Relaxed structures from a DFT study of interstitial C near the interface of SiO2 on the polar faces of 4H-SiC

They can include metastable forms and reference structures, such as a clean host or a free molecule. Learned potentials proposed many of the starting structures, and made any amorphous part.

A periodic cell (C92H8O63Si120, charge +1, net moment 1 μB), relaxed in r2SCAN:
283
Lattice="11.0972 0 0 -0.4268 11.089 0 -0.8096 0.6209 25.9901" pbc="T T T"
C 4.058 4.638 0.501
C 4.924 1.639 0.643
C 3.169 7.627 0.621
C 7.959 1.043 0.724
C 0.968 5.302 0.716
C 6.157 6.865 0.693
C 8.277 9.026 0.698
C 10.848 0.112 0.755
C 1.883 2.384 0.751
C 10.011 3.052 0.776
C 7.03 3.89 0.768
C 9.182 6.065 0.806
C 0.182 8.29 0.794
C 5.299 9.818 0.778
C 2.314 10.562 0.75
Si 3.621 2.903 1.23
Si 2.752 5.858 1.164
Si 6.59 2.176 1.338
Si 5.735 5.133 1.286
Si 7.85 7.324 1.347
Si 4.875 8.087 1.326
Si 1.894 8.821 1.335
Si 7.03 10.322 1.261
Si 1.456 0.663 1.37
Si 0.601 3.58 1.375
Si 8.734 4.316 1.383
Si -0.227 6.59 1.429
Si 9.981 9.501 1.371
Si 4.029 11.045 1.355
Si 9.63 1.366 1.486
C 2.749 5.843 3.119
C 6.594 2.15 3.226
C 3.618 2.899 3.157
C 5.728 5.111 3.188
C 7.876 7.318 3.228
C 4.878 8.072 3.211
C 1.904 8.806 3.224
C 7.034 10.312 3.183
C 4.033 11.037 3.234
C 1.468 0.669 3.252
C 9.601 1.388 3.322
C 0.618 3.61 3.254
C 8.735 4.356 3.255
C -0.222 6.572 3.281
C 10 9.521 3.252
Si 5.308 3.387 3.835
Si 2.339 4.127 3.815
Si 7.436 5.594 3.849
Si 4.447 6.342 3.817
Si 1.497 7.074 3.845
Si 6.59 8.572 3.83
Si 6.169 0.429 3.854
Si 3.183 1.18 3.85
Si 0.209 1.896 3.913
Si 8.297 2.632 3.883
Si 10.443 4.844 3.885
Si 9.581 7.806 3.883
Si 3.606 9.308 3.859
Si 0.619 10.028 3.874
Si 8.725 10.752 3.891
C 6.171 0.416 5.747
C 5.314 3.379 5.737
C 2.344 4.125 5.728
C 7.443 5.595 5.741
C 4.455 6.342 5.722
C 1.495 7.073 5.742
C 6.591 8.565 5.73
C 3.185 1.172 5.754
C 0.202 1.897 5.788
C 8.298 2.631 5.764
C 10.444 4.849 5.764
C 9.586 7.807 5.765
C 3.609 9.303 5.754
C 0.623 10.029 5.769
C 8.726 10.754 5.773
Si 1.484 0.667 6.4
Si 9.581 1.394 6.383
Si 6.588 2.136 6.375
Si 3.615 2.891 6.383
Si 0.642 3.627 6.378
Si 8.73 4.359 6.37
Si 5.732 5.109 6.358
Si 2.765 5.842 6.379
Si -0.214 6.577 6.369
Si 7.867 7.326 6.36
Si 4.887 8.065 6.367
Si 1.91 8.797 6.386
Si 10.013 9.531 6.396
Si 7.018 10.277 6.392
Si 4.039 11.025 6.386
C 8.733 4.358 8.247
C 5.729 5.112 8.242
C -0.21 6.583 8.245
C 7.864 7.333 8.236
C 1.482 0.671 8.289
C 9.579 1.392 8.256
C 6.584 2.128 8.258
C 3.616 2.887 8.283
C 0.647 3.629 8.257
C 2.762 5.843 8.277
C 4.889 8.064 8.262
C 1.909 8.798 8.276
C 10.014 9.536 8.28
C 7.017 10.281 8.284
C 4.038 11.022 8.283
Si 6.996 3.858 8.84
Si 9.166 6.114 8.829
Si 7.878 0.918 8.918
Si 4.886 1.652 8.941
Si 1.914 2.401 8.926
Si 10.043 3.107 8.854
Si 4.037 4.608 8.92
Si 1.057 5.347 8.913
Si 6.167 6.831 8.891
Si 3.192 7.566 8.918
Si 0.202 8.301 8.904
Si 8.3 9.046 8.906
Si 5.312 9.783 8.921
Si 2.336 10.522 8.916
Si -0.66 11.266 8.91
C 10.055 3.096 10.715
C 6.987 3.85 10.691
C 9.165 6.121 10.678
C 7.882 0.924 10.828
C 1.912 2.41 10.831
C 4.041 4.611 10.827
C 1.055 5.344 10.821
C 6.168 6.831 10.787
C 3.195 7.568 10.823
C 0.197 8.296 10.793
C 8.299 9.047 10.8
C 5.313 9.783 10.824
C 2.332 10.524 10.803
C -0.664 11.275 10.801
C 4.884 1.651 10.869
Si 8.733 4.358 11.111
Si 1.477 0.675 11.415
Si 5.773 5.095 11.4
Si -0.255 6.563 11.406
Si 7.883 7.302 11.396
Si 1.899 8.802 11.428
Si 10.016 9.545 11.405
Si 7.021 10.282 11.446
Si 9.591 1.428 11.463
Si 6.608 2.167 11.459
Si 3.604 2.903 11.508
Si 0.607 3.624 11.463
Si 2.766 5.846 11.463
Si 4.902 8.062 11.47
Si 4.026 10.998 11.484
C 8.745 4.337 12.836
C 1.487 0.673 13.266
C 5.82 5.081 13.281
C -0.281 6.534 13.307
C 7.904 7.271 13.29
C 1.882 8.796 13.302
C 10.022 9.558 13.274
C 7.021 10.28 13.332
C 9.594 1.451 13.44
C 6.625 2.178 13.392
C 0.57 3.626 13.41
C 2.786 5.858 13.367
C 4.919 8.053 13.411
C 4.028 10.977 13.403
C 3.589 2.921 13.471
Si 7.641 5.44 13.811
Si 8.363 2.878 13.895
Si 10.201 4.793 13.863
Si 4.554 6.299 13.935
Si 1.423 7.074 13.909
Si 9.598 7.816 13.859
Si 0.622 10.047 13.901
Si 8.73 10.776 13.935
Si 6.172 0.43 13.973
Si 3.172 1.143 13.967
Si 0.242 1.873 14.003
Si 5.353 3.415 13.979
Si 6.66 8.525 13.969
Si 3.559 9.216 14.044
Si 2.248 4.195 14.051
C 8.725 4.41 15.161
H 1.261 7.149 15.355
O 9.532 7.944 15.489
O 0.679 10.215 15.549
O 6.057 0.457 15.593
O 2.991 1.004 15.596
O 0.487 1.675 15.644
O 5.524 3.631 15.613
O 4.783 6.163 15.566
O 6.974 8.556 15.602
O 8.714 10.509 15.56
O 1.984 4.482 15.666
O 3.331 8.941 15.663
Si 8.473 9.001 16.135
Si 1.556 0.547 16.231
H 8.707 4.459 16.247
Si 5.179 4.918 16.538
Si 2.393 5.132 17.101
O 2.443 6.746 17.105
Si 3.078 8.243 17.124
Si 6.177 0.754 17.159
O 7.409 1.801 17.354
O 3.869 4.554 17.416
O 6.249 5.306 17.683
O 8.726 8.95 17.7
O 1.749 0.433 17.836
O 4.854 1.474 17.769
H -0.093 2.27 17.819
O 4.537 8.18 17.805
O 9.787 11.506 17.826
O 6.05 10.42 17.878
C 10.132 1.607 17.977
O 2.09 9.095 18.086
O 1.485 4.582 18.328
Si 8.44 2.266 18.489
O 8.63 3.861 18.591
Si 5.559 9.079 18.657
O 8.933 6.526 18.765
Si 8.369 8.033 18.966
Si 1.507 10.331 18.953
O 6.761 8.09 19.081
Si 4.534 2.233 19.174
O 2.971 2.621 19.326
Si 5.83 5.073 19.275
O 5.48 3.501 19.427
Si 8.636 5.16 19.574
Si 1.864 3.736 19.672
H 4.749 5.944 19.724
O 0.09 10.045 19.67
O 8.053 1.502 19.853
O 4.846 9.57 20.004
O 0.475 3.052 20.19
O 7.15 5.307 20.193
O 2.512 10.68 20.194
O 4.965 1.184 20.318
O 9.031 8.659 20.284
O 9.743 4.913 20.714
Si 4.06 10.782 20.698
Si -0.999 9.737 20.823
O 2.411 4.685 20.889
Si 8.645 1.195 21.332
Si -0.546 3.648 21.328
O 9.266 11.051 21.289
O 9.498 2.513 21.746
O 1.033 6.733 21.756
O -0.249 9.064 22.091
Si 1.639 5.289 22.188
O 4.52 10.678 22.248
O 7.354 0.936 22.277
O 0.403 4.25 22.513
Si 0.178 7.671 22.764
Si 5.611 11.527 23.107
O 9.952 6.82 23.203
O 2.526 5.553 23.514
O 5.214 1.584 23.855
O 8.836 4.465 24.091
O 1.129 7.939 24.053
O 4.073 3.708 24.21
O 9.77 2.035 24.312
O 5.082 5.988 24.31
O 3.934 8.18 24.263
O 6.679 8.246 24.271
O 2.396 10.124 24.331
O 8.698 10.383 24.323
O 6.141 10.649 24.341
O -0.006 11.228 24.328
O 2.606 1.589 24.362
Si 9.585 5.887 24.464
Si 3.673 5.189 24.604
Si 4.054 2.217 24.752
Si 5.321 7.514 24.812
Si 2.441 8.567 24.761
Si 7.313 9.669 24.836
Si 1.494 11.319 24.897
Si 9.63 11.626 24.881
Si 8.8 3.126 25.038
O 7.45 2.14 25.319
O -0.098 5.679 25.279
O 8.542 6.766 25.353
H 0.993 3.017 25.646
H 6.253 4.5 25.663
H -0.647 8.864 25.689
H 4.454 10.447 25.677

A periodic cell (C92H8O63Si120, charge +2), relaxed in r2SCAN:
283
Lattice="11.0972 0 0 -0.4268 11.089 0 -0.8096 0.6209 25.9901" pbc="T T T"
C 4.035 4.634 0.508
C 3.141 7.622 0.615
C 7.928 1.033 0.739
C 4.888 1.641 0.665
C 0.942 5.29 0.722
C 6.133 6.861 0.695
C 8.252 9.018 0.717
C 10.826 0.101 0.766
C 1.857 2.379 0.762
C 9.984 3.039 0.776
C 7.004 3.883 0.774
C 9.154 6.052 0.813
C 0.158 8.28 0.801
C 5.277 9.815 0.777
C 2.288 10.552 0.756
Si 3.591 2.904 1.249
Si 2.727 5.852 1.167
Si 5.713 5.128 1.293
Si 4.851 8.084 1.327
Si 1.869 8.813 1.342
Si 7.004 10.316 1.275
Si 1.434 0.657 1.381
Si 6.563 2.172 1.35
Si 0.575 3.57 1.383
Si 8.708 4.305 1.393
Si -0.252 6.58 1.432
Si 7.827 7.314 1.357
Si 9.96 9.491 1.386
Si 4.003 11.039 1.363
Si 9.605 1.356 1.496
C 2.731 5.841 3.12
C 6.575 2.147 3.234
C 3.599 2.899 3.168
C 5.711 5.108 3.192
C 7.858 7.312 3.235
C 4.86 8.069 3.21
C 1.887 8.801 3.228
C 7.016 10.307 3.191
C 4.016 11.032 3.239
C 1.451 0.665 3.258
C 9.584 1.383 3.329
C 0.599 3.605 3.259
C 8.717 4.349 3.262
C -0.241 6.566 3.283
C 9.984 9.516 3.261
Si 5.291 3.386 3.843
Si 2.32 4.126 3.821
Si 4.431 6.339 3.82
Si 1.479 7.07 3.848
Si 6.573 8.568 3.835
Si 6.152 0.426 3.861
Si 3.166 1.177 3.857
Si 0.192 1.893 3.919
Si 8.28 2.628 3.89
Si 10.426 4.84 3.89
Si 7.42 5.59 3.855
Si 9.564 7.801 3.89
Si 3.589 9.304 3.863
Si 0.603 10.024 3.88
Si 8.709 10.747 3.899
C 5.306 3.379 5.741
C 2.334 4.125 5.731
C 7.435 5.593 5.745
C 4.446 6.341 5.723
C 1.485 7.072 5.742
C 6.582 8.563 5.733
C 6.163 0.414 5.752
C 3.176 1.171 5.757
C 0.193 1.896 5.792
C 8.29 2.629 5.769
C 10.435 4.848 5.767
C 9.578 7.805 5.769
C 3.6 9.301 5.756
C 0.615 10.027 5.773
C 8.717 10.752 5.778
Si 1.476 0.666 6.402
Si 9.574 1.393 6.387
Si 6.581 2.135 6.377
Si 3.607 2.891 6.383
Si 0.633 3.627 6.38
Si 8.723 4.358 6.374
Si 5.725 5.109 6.359
Si 2.757 5.843 6.379
Si -0.221 6.576 6.372
Si 7.86 7.324 6.364
Si 4.879 8.063 6.37
Si 1.902 8.795 6.388
Si 10.007 9.529 6.4
Si 7.011 10.275 6.395
Si 4.032 11.023 6.388
C 5.729 5.115 8.241
C -0.211 6.586 8.248
C 7.865 7.336 8.24
C 1.479 0.673 8.29
C 9.578 1.394 8.259
C 6.584 2.129 8.258
C 3.615 2.89 8.28
C 0.644 3.633 8.258
C 8.733 4.361 8.25
C 2.76 5.847 8.276
C 4.889 8.066 8.264
C 1.908 8.799 8.278
C 10.013 9.538 8.284
C 7.018 10.281 8.286
C 4.037 11.022 8.283
Si 6.997 3.86 8.839
Si 9.167 6.117 8.832
Si 7.879 0.918 8.918
Si 4.888 1.654 8.933
Si 1.913 2.405 8.92
Si 10.043 3.108 8.855
Si 4.039 4.614 8.913
Si 1.058 5.351 8.912
Si 6.171 6.833 8.891
Si 3.194 7.568 8.917
Si 0.202 8.303 8.906
Si 8.303 9.048 8.91
Si 5.316 9.784 8.92
Si 2.336 10.524 8.912
Si -0.66 11.267 8.911
C 10.061 3.099 10.717
C 6.995 3.854 10.69
C 9.173 6.126 10.682
C 7.889 0.925 10.829
C 1.917 2.419 10.822
C 4.051 4.622 10.816
C 1.063 5.352 10.821
C 6.182 6.835 10.788
C 3.206 7.575 10.823
C 0.203 8.302 10.798
C 8.31 9.05 10.807
C 5.327 9.786 10.823
C 2.337 10.53 10.799
C -0.659 11.279 10.804
C 4.892 1.657 10.857
Si 8.74 4.363 11.111
Si 1.482 0.686 11.401
Si 6.616 2.17 11.448
Si 5.783 5.101 11.394
Si -0.248 6.569 11.407
Si 7.895 7.306 11.403
Si 1.907 8.807 11.42
Si 10.025 9.55 11.413
Si 9.595 1.43 11.461
Si 3.614 2.916 11.479
Si 0.615 3.633 11.455
Si 2.776 5.853 11.457
Si 4.919 8.065 11.464
Si 7.036 10.283 11.451
Si 4.038 11.002 11.462
C 8.757 4.344 12.835
C 1.497 0.694 13.259
C 5.835 5.088 13.276
C -0.267 6.542 13.312
C 7.924 7.277 13.304
C 1.898 8.806 13.297
C 10.04 9.567 13.292
C 7.047 10.282 13.347
C 9.599 1.456 13.446
C 6.638 2.181 13.379
C 3.607 2.94 13.424
C 0.585 3.642 13.406
C 2.802 5.868 13.367
C 4.948 8.058 13.405
C 4.046 10.982 13.377
Si 7.654 5.444 13.813
Si 3.206 1.171 13.895
Si 8.37 2.886 13.892
Si 10.211 4.801 13.863
Si 4.573 6.306 13.93
Si 1.439 7.081 13.902
Si 9.619 7.821 13.874
Si 0.646 10.062 13.887
Si 6.19 0.434 13.951
Si 0.24 1.899 13.977
Si 5.365 3.417 13.951
Si 2.273 4.199 14.037
Si 6.688 8.53 13.986
Si 3.586 9.218 14.007
Si 8.751 10.781 13.964
C 8.734 4.41 15.162
H 1.28 7.161 15.351
O 3.046 1.101 15.53
O 9.573 7.95 15.512
O 0.739 10.275 15.54
O 6.066 0.443 15.568
O 0.463 1.715 15.648
O 5.512 3.612 15.589
O 4.805 6.172 15.567
O 7.022 8.559 15.627
O 3.389 8.905 15.63
O 8.763 10.516 15.608
O 2.05 4.449 15.668
Si 1.617 0.642 16.121
H 8.714 4.448 16.247
Si 8.519 9.001 16.173
Si 5.222 4.909 16.511
Si 6.255 0.695 17.128
Si 2.44 5.088 17.11
O 2.424 6.714 17.119
Si 3.066 8.199 17.054
H 10.439 1.634 17.19
O 7.495 1.705 17.344
O 3.937 4.577 17.438
O 6.348 5.264 17.612
O 1.876 0.608 17.73
O 4.919 1.373 17.78
O 8.803 8.906 17.765
O 6.115 10.321 17.787
O 4.422 8.212 17.903
O 2.031 9.154 17.9
O 10.049 1.382 18.041
O 1.573 4.492 18.343
Si 8.638 2.069 18.422
O 8.802 3.686 18.509
Si 5.637 8.993 18.582
O 9.084 6.404 18.68
Si 1.901 10.51 18.717
O 6.74 7.83 18.763
Si 8.339 7.824 18.878
Si 4.693 2.193 19.171
Si 5.974 5.03 19.21
O 3.137 2.576 19.396
O 5.636 3.458 19.352
Si 8.797 4.994 19.466
Si 1.984 3.669 19.692
H 4.909 5.887 19.717
O -0.66 9.958 19.747
C 0.309 10.643 19.716
O 8.162 1.41 19.829
O 2.886 10.604 19.973
O 7.324 5.225 20.091
O 5.248 9.529 20.056
O 0.648 2.914 20.229
O 5.211 1.162 20.303
O 8.636 8.364 20.401
O 9.874 4.759 20.635
Si 4.384 10.74 20.658
O 2.467 4.683 20.89
Si 9.465 9.463 21.17
Si -0.423 3.516 21.303
Si 8.539 1.224 21.379
O 8.787 10.821 21.572
O 9.646 2.348 21.722
O 1 6.689 21.758
O -0.468 8.924 22.099
Si 1.662 5.254 22.184
O 4.627 10.656 22.241
O 7.239 1.217 22.327
O 0.462 4.176 22.507
Si 0.128 7.566 22.797
O 9.906 6.718 23.201
Si 5.603 11.589 23.16
O 2.515 5.57 23.519
O 5.102 1.527 23.92
O 1.088 7.962 24.028
O 8.796 4.412 24.087
O 4.04 3.704 24.213
O 9.709 1.985 24.313
O 5.064 5.986 24.314
O 3.903 8.175 24.259
O 6.643 8.262 24.273
O 2.372 10.129 24.324
O 6.203 10.699 24.34
O -0.032 11.202 24.321
O 2.528 1.611 24.391
O 8.717 10.311 24.355
Si 9.535 5.822 24.49
Si 3.655 5.189 24.616
Si 3.976 2.228 24.793
Si 5.293 7.512 24.818
Si 2.414 8.57 24.759
Si 7.303 9.658 24.865
Si 1.462 11.314 24.908
Si 9.611 11.594 24.9
Si 8.757 3.087 25.049
O 7.394 2.132 25.331
O -0.129 5.67 25.283
O 8.491 6.723 25.352
H 0.973 3.013 25.657
H 6.231 4.49 25.67
H -0.673 8.859 25.696
H 4.435 10.452 25.674

A periodic cell (C92H8O63Si120, charge +2), relaxed in r2SCAN:
283
Lattice="11.0972 0 0 -0.4268 11.089 0 -0.8096 0.6209 25.9901" pbc="T T T"
C 4.057 4.635 0.498
C 4.924 1.637 0.641
C 3.171 7.626 0.616
C 7.961 1.041 0.716
C 1.883 2.383 0.748
C 0.966 5.297 0.706
C 6.16 6.862 0.689
C 8.279 9.024 0.694
C 2.315 10.56 0.746
C 10.849 0.11 0.751
C 10.011 3.048 0.771
C 7.029 3.887 0.764
C 9.185 6.06 0.796
C 0.185 8.288 0.79
C 5.3 9.816 0.774
Si 3.62 2.902 1.226
Si 2.753 5.86 1.16
Si 6.587 2.174 1.334
Si 5.734 5.132 1.283
Si 7.848 7.327 1.345
Si 4.875 8.087 1.322
Si 1.897 8.822 1.331
Si 7.028 10.322 1.255
Si 1.456 0.661 1.367
Si 0.598 3.576 1.373
Si 8.732 4.312 1.379
Si -0.226 6.594 1.429
Si 9.981 9.501 1.368
Si 4.028 11.045 1.351
Si 9.63 1.364 1.484
C 2.749 5.841 3.116
C 1.469 0.667 3.25
C 6.596 2.146 3.223
C 3.619 2.896 3.155
C 5.729 5.108 3.185
C 7.878 7.314 3.225
C 4.879 8.069 3.207
C 1.906 8.803 3.222
C 10.002 9.518 3.25
C 7.036 10.309 3.179
C 4.035 11.033 3.232
C 9.602 1.385 3.32
C 0.618 3.607 3.252
C 8.735 4.353 3.252
C -0.22 6.569 3.277
Si 3.183 1.178 3.849
Si 5.307 3.385 3.833
Si 2.339 4.125 3.814
Si 7.436 5.592 3.847
Si 4.448 6.34 3.816
Si 1.499 7.074 3.845
Si 6.59 8.571 3.828
Si 6.169 0.427 3.852
Si 0.209 1.894 3.912
Si 8.297 2.63 3.881
Si 10.443 4.842 3.883
Si 9.581 7.806 3.883
Si 3.606 9.307 3.857
Si 0.62 10.027 3.873
Si 8.725 10.75 3.89
C 6.173 0.412 5.746
C 5.316 3.376 5.735
C 2.346 4.122 5.727
C 7.444 5.591 5.739
C 4.456 6.338 5.72
C 1.496 7.07 5.74
C 6.593 8.561 5.728
C 3.187 1.169 5.752
C 0.204 1.893 5.787
C 8.299 2.627 5.762
C 10.445 4.846 5.762
C 9.588 7.803 5.764
C 3.611 9.3 5.752
C 0.625 10.026 5.768
C 8.727 10.751 5.772
Si 1.486 0.664 6.4
Si 9.584 1.391 6.383
Si 6.59 2.131 6.375
Si 3.617 2.887 6.383
Si 0.643 3.623 6.378
Si 8.732 4.356 6.369
Si 5.734 5.104 6.357
Si 2.767 5.838 6.379
Si -0.211 6.573 6.369
Si 7.869 7.322 6.36
Si 4.889 8.061 6.367
Si 1.912 8.793 6.386
Si 10.017 9.527 6.396
Si 7.02 10.273 6.392
Si 4.041 11.021 6.386
C 8.734 4.355 8.246
C 5.729 5.109 8.24
C -0.208 6.58 8.245
C 7.865 7.33 8.235
C 1.483 0.668 8.289
C 9.58 1.389 8.256
C 6.585 2.124 8.257
C 3.617 2.884 8.282
C 0.648 3.626 8.258
C 2.763 5.84 8.276
C 4.89 8.061 8.261
C 1.911 8.795 8.276
C 10.015 9.534 8.279
C 7.018 10.277 8.283
C 4.039 11.019 8.283
Si 6.998 3.853 8.841
Si 9.169 6.11 8.83
Si 7.88 0.913 8.921
Si 4.889 1.647 8.943
Si 1.917 2.397 8.929
Si 10.045 3.103 8.856
Si 4.04 4.604 8.922
Si 1.06 5.343 8.915
Si 6.17 6.827 8.892
Si 3.195 7.561 8.92
Si 0.205 8.297 8.906
Si 8.303 9.042 8.908
Si 5.314 9.779 8.923
Si 2.339 10.518 8.918
Si -0.657 11.262 8.913
C 10.057 3.092 10.718
C 6.987 3.847 10.691
C 9.166 6.118 10.678
C 7.883 0.921 10.829
C 1.913 2.408 10.832
C 4.042 4.608 10.827
C 1.056 5.341 10.822
C 6.169 6.828 10.787
C 3.196 7.565 10.823
C 0.198 8.293 10.794
C 8.3 9.043 10.8
C 5.313 9.78 10.824
C 2.333 10.52 10.803
C -0.663 11.273 10.801
C 4.885 1.648 10.87
Si 8.73 4.359 11.114
Si 1.476 0.674 11.419
Si 5.772 5.095 11.404
Si -0.256 6.561 11.411
Si 7.882 7.3 11.4
Si 1.898 8.8 11.434
Si 10.016 9.543 11.411
Si 9.59 1.426 11.47
Si 6.608 2.165 11.465
Si 3.604 2.902 11.515
Si 0.607 3.623 11.47
Si 2.765 5.845 11.468
Si 4.901 8.06 11.476
Si 7.02 10.28 11.451
Si 4.025 10.997 11.49
C 8.75 4.329 12.837
C 1.489 0.669 13.267
C 5.824 5.076 13.281
C -0.28 6.529 13.31
C 7.907 7.265 13.291
C 1.883 8.793 13.305
C 10.024 9.553 13.276
C 7.023 10.275 13.333
C 9.596 1.446 13.442
C 6.628 2.174 13.394
C 0.573 3.623 13.411
C 2.789 5.855 13.37
C 4.922 8.049 13.411
C 4.029 10.973 13.404
C 3.592 2.918 13.473
Si 7.642 5.436 13.818
Si 8.363 2.875 13.902
Si 10.202 4.791 13.87
Si 4.556 6.296 13.942
Si 1.424 7.072 13.917
Si 9.599 7.813 13.867
Si 0.623 10.046 13.909
Si 8.731 10.772 13.942
Si 6.172 0.427 13.981
Si 3.173 1.141 13.974
Si 0.244 1.871 14.011
Si 5.355 3.412 13.987
Si 6.661 8.523 13.976
Si 2.248 4.193 14.06
Si 3.559 9.213 14.053
C 8.725 4.408 15.164
H 1.26 7.147 15.362
O 9.532 7.941 15.494
O 6.056 0.451 15.595
O 2.991 1.001 15.599
O 0.492 1.675 15.646
O 5.53 3.631 15.615
O 4.789 6.16 15.568
O 6.976 8.552 15.605
O 0.678 10.215 15.552
O 8.714 10.505 15.563
O 1.979 4.482 15.669
O 3.331 8.935 15.666
Si 8.473 8.999 16.145
Si 1.557 0.546 16.242
H 8.704 4.457 16.25
Si 5.182 4.916 16.546
Si 2.392 5.129 17.109
O 2.445 6.743 17.104
Si 3.079 8.24 17.132
Si 6.182 0.745 17.165
O 7.414 1.794 17.348
O 3.868 4.548 17.413
O 6.251 5.307 17.687
O 8.727 8.948 17.707
O 1.757 0.433 17.842
O 4.858 1.463 17.773
H -0.096 2.282 17.818
O 4.54 8.175 17.805
O 9.798 11.511 17.809
O 6.06 10.409 17.875
C 10.134 1.61 17.973
O 2.09 9.094 18.087
O 1.486 4.577 18.332
Si 8.44 2.262 18.488
O 8.629 3.857 18.585
Si 5.564 9.073 18.66
O 8.936 6.521 18.76
Si 8.371 8.026 18.972
Si 1.508 10.328 18.959
O 6.763 8.082 19.085
Si 4.54 2.227 19.177
O 2.977 2.618 19.325
Si 5.836 5.067 19.281
O 5.492 3.492 19.421
Si 8.641 5.155 19.571
Si 1.868 3.727 19.675
H 4.751 5.932 19.73
O 0.086 10.045 19.666
O 8.053 1.493 19.849
O 4.847 9.569 20.003
O 0.48 3.041 20.194
O 7.158 5.302 20.195
O 2.51 10.673 20.201
O 4.965 1.18 20.324
O 9.034 8.65 20.291
O 9.751 4.908 20.707
Si 4.059 10.777 20.699
Si -1 9.736 20.822
O 2.413 4.678 20.892
Si 8.644 1.192 21.329
Si -0.544 3.642 21.325
O 9.265 11.047 21.293
O 9.495 2.511 21.745
O 1.038 6.731 21.755
O -0.243 9.067 22.091
Si 1.637 5.284 22.185
O 7.355 0.934 22.279
O 4.518 10.672 22.25
O 0.4 4.248 22.515
Si 0.182 7.673 22.756
Si 5.611 11.521 23.102
O 9.954 6.822 23.198
O 2.521 5.547 23.517
O 5.218 1.573 23.863
O 8.832 4.465 24.091
O 1.129 7.937 24.052
O 4.083 3.706 24.21
O 9.769 2.032 24.31
O 5.084 5.985 24.31
O 3.938 8.18 24.261
O 6.689 8.236 24.273
O 2.401 10.124 24.33
O 8.702 10.376 24.322
O 6.142 10.641 24.338
O -0.004 11.225 24.325
O 2.604 1.592 24.361
Si 9.585 5.885 24.45
Si 3.674 5.186 24.596
Si 4.055 2.214 24.745
Si 5.324 7.511 24.804
Si 2.443 8.566 24.751
Si 7.316 9.664 24.828
Si 1.497 11.318 24.889
Si 9.631 11.622 24.872
Si 8.8 3.122 25.03
O 7.449 2.135 25.318
O -0.101 5.686 25.28
O 8.551 6.767 25.354
H 0.993 3.016 25.643
H 6.252 4.495 25.659
H -0.643 8.861 25.685
H 4.456 10.445 25.672
